Relaxed structures from a DFT study of an O vacancy in a stack of amorphous Ta2O5 between TiN(001) electrodes

They can include metastable forms and reference structures, such as a clean host or a free molecule. Learned potentials proposed many of the starting structures, and made any amorphous part.

A periodic cell (N65O99Ta40Ti65), relaxed in r2SCAN:
269
Lattice="10.79 0 0 0 10.79 0 -0.1678 -0.109 26.7477" pbc="T T T"
N 8.018 0.492 0.046
Ti 10.074 0.87 0.024
N 1.374 1.344 0.022
N 3.049 3.813 0.042
Ti 5.105 4.261 0.03
N 7.183 4.659 0.05
N 0.558 5.478 0.043
Ti 2.691 5.825 0.017
Ti 8.446 9.285 0.03
Ti 5.937 0.053 0.071
Ti 7.625 2.575 0.058
N 4.694 6.296 0.073
Ti 6.684 6.648 0.062
Ti 0.127 7.545 0.057
Ti 4.24 8.407 0.089
Ti 1.761 10.13 0.076
N 3.853 10.468 0.124
Ti 9.686 3.023 2.02
Ti 8.858 7.111 2.017
Ti 6.334 8.822 2.046
N 10.092 0.921 2.107
Ti 1.384 1.337 2.15
N 3.443 1.748 2.131
Ti 5.528 2.141 2.086
N 7.607 2.572 2.116
N 0.973 3.414 2.103
N 5.118 4.229 2.11
Ti 7.196 4.636 2.136
N 9.268 5.068 2.103
Ti 0.551 5.488 2.112
N 2.623 5.891 2.11
Ti 4.688 6.298 2.148
N 6.769 6.728 2.084
N 0.137 7.559 2.119
Ti 2.207 7.97 2.097
N 8.429 9.21 2.078
Ti 10.499 9.632 2.111
N 1.782 10.053 2.131
N 5.943 0.088 2.151
Ti 8.022 0.509 2.154
Ti 3.039 3.82 2.158
N 4.274 8.388 2.155
Ti 3.854 10.477 2.17
N 8.021 0.499 4.245
N 1.378 1.334 4.237
N 5.535 2.157 4.238
Ti 7.614 2.576 4.226
N 9.681 2.997 4.199
Ti 0.955 3.402 4.242
N 3.036 3.823 4.226
Ti 5.116 4.238 4.239
N 7.197 4.657 4.209
Ti 2.623 5.899 4.245
N 4.7 6.317 4.234
Ti 6.774 6.744 4.198
N 8.853 7.143 4.192
Ti 0.119 7.571 4.192
N 2.206 7.974 4.231
N 6.365 8.802 4.227
Ti 8.436 9.209 4.199
Ti 1.779 10.047 4.223
Ti 5.954 0.081 4.269
Ti 10.091 0.914 4.251
Ti 3.461 1.753 4.265
Ti 9.274 5.071 4.268
N 0.548 5.49 4.253
Ti 4.301 8.387 4.256
N 10.503 9.631 4.266
N 3.869 10.463 4.282
Ti 8.028 0.49 6.339
Ti 1.378 1.325 6.321
N 7.62 2.581 6.348
Ti 9.672 3.003 6.35
Ti 3.02 3.822 6.301
N 5.113 4.249 6.315
Ti 7.206 4.668 6.28
N 9.263 5.077 6.34
Ti 4.704 6.35 6.329
Ti 8.841 7.149 6.347
N 0.135 7.559 6.346
N 1.794 10.045 6.338
N 5.961 0.078 6.386
N 10.098 0.915 6.38
N 3.456 1.755 6.36
Ti 5.56 2.149 6.394
N 0.952 3.411 6.365
Ti 0.536 5.507 6.399
N 2.628 5.904 6.359
N 6.777 6.741 6.352
Ti 2.21 7.974 6.354
N 4.293 8.39 6.4
Ti 6.38 8.816 6.375
N 8.438 9.212 6.381
Ti 3.879 10.456 6.398
Ti 10.514 9.602 6.451
Ti 5.119 4.336 8.33
N 7.193 4.657 8.31
N 1.387 1.347 8.421
Ti 3.356 1.871 8.408
Ti 7.693 2.647 8.423
N 3.017 3.837 8.377
Ti 9.206 5.068 8.389
Ti 2.665 5.88 8.412
N 8.843 7.133 8.435
N 2.223 7.96 8.423
Ti 1.775 10.032 8.426
Ti 6.111 0.053 8.466
N 8.049 0.523 8.477
Ti 10.081 0.979 8.473
N 5.559 2.198 8.475
N 9.69 3.001 8.467
Ti 0.938 3.346 8.452
N 4.69 6.316 8.465
Ti 6.762 6.726 8.504
Ti 0.156 7.537 8.481
Ti 4.312 8.296 8.515
N 6.379 8.789 8.499
N 10.491 9.634 8.497
N 3.887 10.484 8.524
N 0.555 5.454 8.574
Ti 8.402 9.155 8.554
O 3.607 1.722 10.443
O 4.84 4.09 10.358
O 6.692 6.188 10.44
O 5.83 0.307 10.5
Ta 5.69 2.271 10.533
O 9.336 5.102 10.52
O 1.807 10.018 10.512
Ta 3.67 10.556 10.524
O 0.242 7.506 10.597
Ta 10.656 9.485 10.557
O 10.391 0.798 10.664
O 7.365 3.206 10.658
O 0.859 3.432 10.658
Ta 0.506 5.569 10.677
O 2.516 5.663 10.73
O 4.277 8.695 10.691
O 8.661 9.219 10.695
Ta 7.714 5.209 11.567
Ta 4.066 5.088 11.741
Ta 0.43 2.026 11.898
O 8.218 6.974 12.34
O 5.433 2.043 12.441
O 4.537 6.742 12.377
O 4.284 10.568 12.529
O 6.031 4.635 12.61
O 0.169 5.298 12.6
O 10.328 9.333 12.576
O 1.478 0.668 12.657
Ta 8.316 8.803 12.661
Ta 4.299 8.579 12.765
O 6.351 9.187 12.769
O 9.737 2.506 12.944
O 2.427 8.793 12.972
O 8.017 0.155 13.136
O 3.388 4.068 13.085
Ta 6.062 0.468 13.241
O 8.373 4.564 13.538
O 1.226 3.149 13.608
Ta 1.09 9.912 13.868
Ta 10.392 4.245 14.067
O 7.101 2.221 14.26
Ta 6.602 4.177 14.427
O 8.686 8.524 14.527
O 10.377 0.252 14.567
O 4.471 8.197 14.62
Ta 8.808 1.223 14.692
Ta 2.711 3.822 14.915
O 6.12 6.014 14.886
O 0.525 8.406 14.942
O 5.527 0.068 14.96
O 9.972 5.931 15.049
O 4.918 3.614 15.273
O 3.357 5.617 15.335
O 2.114 10.529 15.333
O 9.51 2.919 15.503
O 0.945 4.255 15.678
Ta 9.851 7.598 15.751
O 2.894 2.198 15.859
Ta 4.703 6.834 15.91
O 7.9 0.266 15.986
O 7.186 4.156 16.419
Ta 6.094 10.6 16.826
Ta 2.181 0.774 16.94
O 8.134 7.371 16.854
O 0.525 1.597 16.955
O 5.466 8.737 16.978
O 5.806 1.705 17.208
Ta 10.397 3.358 17.308
Ta 5.549 3.515 17.338
O 3.358 7.348 17.287
O 5.684 5.853 17.433
O 9.3 4.955 17.529
O -0.035 7.766 17.526
O 4.106 10.703 17.459
Ta 7.633 5.858 17.709
O 3.711 3.855 17.769
O 1.897 9.745 17.893
Ta 3.701 8.891 18.219
O 1.036 4.033 18.288
O 10.095 10.237 18.448
O 7.239 10.462 18.373
O 9.534 2.644 18.788
O 2.356 1.562 18.87
Ta 0.464 8.779 19.027
O 6.118 3.687 19.119
Ta 2.606 3.727 19.297
O 7.809 6.381 19.523
O 4.983 8.914 19.649
O 2.458 8.174 19.725
Ta 8.614 10.342 19.668
O 2.748 5.397 20.011
O 9.427 8.555 19.978
O 0.382 7.088 20.28
O 6.036 1.056 20.426
O 1.061 10.345 20.367
O 3.879 2.818 20.524
O 9.781 4.834 20.519
Ta 2.143 0.945 20.732
O 9.248 0.974 20.724
Ta 9.306 6.634 20.706
Ta 9.449 2.92 20.757
O 1.251 2.95 20.812
O 7.392 9.581 20.945
Ta 5.757 2.89 20.985
Ta 5.559 10.066 21.012
O 3.685 0.034 21.148
O 7.71 3.189 21.106
Ta 2.2 6.869 21.229
O 5.62 4.55 22.077
O 3.831 6.522 22.127
O 1.128 5.423 22.23
O 8.877 6.823 22.48
O 1.484 1.296 22.61
O 10.029 3.024 22.626
O 1.835 8.056 22.676
O 5.463 9.205 22.666
O 10.319 9.79 22.724
O 5.675 2.029 22.75
Ta 1.376 3.661 22.756
O 3.138 3.898 23.017
Ta 4.652 5.364 23.441
Ta 0.431 0.094 23.705
O 5.868 6.681 24.221
Ta 9 6.955 24.485
O 7.868 8.557 24.473
Ta 5.885 8.775 24.501
Ta 5.263 1.9 24.575
Ta 9.494 3.077 24.625
O 0.706 3.413 24.634
O 8.994 4.989 24.558
O 2.82 6.027 24.643
Ta 2.1 7.798 24.576
O 9.878 1.068 24.654
O 5.094 3.941 24.742
O 0.034 7.383 24.663
O 5.793 -0.037 24.752
O 3.462 1.585 24.784
O 3.948 8.446 24.75
O 1.582 9.805 24.758
N 8.664 7.04 26.602
N 6.151 8.66 26.64
Ti 3.261 1.631 26.725
N 5.379 2.034 26.717
N 9.523 2.886 26.702
Ti 0.851 3.327 26.731
Ti 9.081 4.96 26.712
N 2.026 7.856 26.704
N 10.313 9.532 26.739
